Relaxed crystal structures

LiGd2Al (Fm-3m), relaxed in r2SCAN:
{"group": "Fm-3m", "cell": {"a": 7.377}, "sites": [["Gd", "8c", 0.25, 0.25, 0.25], ["Li", "4b", 0.5, 0.5, 0.5], ["Al", "4a", 0, 0, 0]]}

LiGdMgSn (F-43m), relaxed in r2SCAN:
{"group": "F-43m", "cell": {"a": 7.079}, "sites": [["Sn", "4a", 0, 0, 0], ["Gd", "4b", 0.5, 0.5, 0.5], ["Mg", "4c", 0.25, 0.25, 0.25], ["Li", "4d", 0.75, 0.75, 0.75]]}

LiGdAl2 (Fm-3m), relaxed in r2SCAN:
{"group": "Fm-3m", "cell": {"a": 6.887}, "sites": [["Gd", "4a", 0, 0, 0], ["Li", "4b", 0.5, 0.5, 0.5], ["Al", "8c", 0.25, 0.25, 0.25]]}

Li2Gd2InSn (P-6m2), relaxed in r2SCAN:
{"group": "P-6m2", "cell": {"a": 4.799, "c": 7.275}, "sites": [["Li", "1a", 0, 0, 0], ["Li", "1d", "1/3", "2/3", 0.5], ["Gd", "2i", "2/3", "1/3", 0.2508], ["In", "1b", 0, 0, 0.5], ["Sn", "1c", "1/3", "2/3", 0]]}

Li2Gd2GaGe (P-6m2), relaxed in r2SCAN:
{"group": "P-6m2", "cell": {"a": 4.513, "c": 7.178}, "sites": [["Li", "1a", 0, 0, 0], ["Li", "1d", "1/3", "2/3", 0.5], ["Gd", "2i", "2/3", "1/3", 0.2494], ["Ga", "1b", 0, 0, 0.5], ["Ge", "1c", "1/3", "2/3", 0]]}

Gd2Mg3Al (R-3m), relaxed in r2SCAN:
{"group": "R-3m", "cell": {"a": 5.901, "c": 14.687}, "sites": [["Gd", "6c", 0, 0, 0.3719], ["Mg", "9d", 0.5, 0, 0.5], ["Al", "3a", 0, 0, 0]]}

LiGd2MgAl2 (C2/m), relaxed in r2SCAN:
{"group": "C2/m", "cell": {"a": 9.871, "b": 5.865, "c": 5.635, "beta": 124.94}, "sites": [["Gd", "4i", 0.3824, 0, 0.6256], ["Li", "2a", 0, 0, 0], ["Mg", "2c", 0, 0, 0.5], ["Al", "4e", 0.25, 0.25, 0]]}

LiGd2BeAl2 (C2/m), relaxed in r2SCAN:
{"group": "C2/m", "cell": {"a": 9.525, "b": 5.522, "c": 5.484, "beta": 125.34}, "sites": [["Gd", "4i", 0.3806, 0, 0.6189], ["Li", "2a", 0, 0, 0], ["Be", "2c", 0, 0, 0.5], ["Al", "4e", 0.25, 0.25, 0]]}

LiGdScAl (F-43m), relaxed in r2SCAN:
{"group": "F-43m", "cell": {"a": 7.112}, "sites": [["Al", "4a", 0, 0, 0], ["Li", "4b", 0.5, 0.5, 0.5], ["Gd", "4c", 0.25, 0.25, 0.25], ["Sc", "4d", 0.75, 0.75, 0.75]]}

Li2Gd2InSn (P-4m2), relaxed in r2SCAN:
{"group": "P-4m2", "cell": {"a": 4.683, "c": 6.731}, "sites": [["Sn", "1a", 0, 0, 0], ["In", "1c", 0.5, 0.5, 0.5], ["Gd", "1d", 0, 0, 0.5], ["Gd", "1b", 0.5, 0.5, 0], ["Li", "2g", 0, 0.5, 0.2436]]}

LiCaGdSn (F-43m), relaxed in r2SCAN:
{"group": "F-43m", "cell": {"a": 7.525}, "sites": [["Sn", "4a", 0, 0, 0], ["Li", "4b", 0.5, 0.5, 0.5], ["Gd", "4c", 0.25, 0.25, 0.25], ["Ca", "4d", 0.75, 0.75, 0.75]]}

LiGd2ZnAl2 (C2/m), relaxed in r2SCAN:
{"group": "C2/m", "cell": {"a": 9.641, "b": 5.617, "c": 5.518, "beta": 124.98}, "sites": [["Gd", "4i", 0.3813, 0, 0.6221], ["Li", "2a", 0, 0, 0], ["Zn", "2c", 0, 0, 0.5], ["Al", "4e", 0.25, 0.25, 0]]}
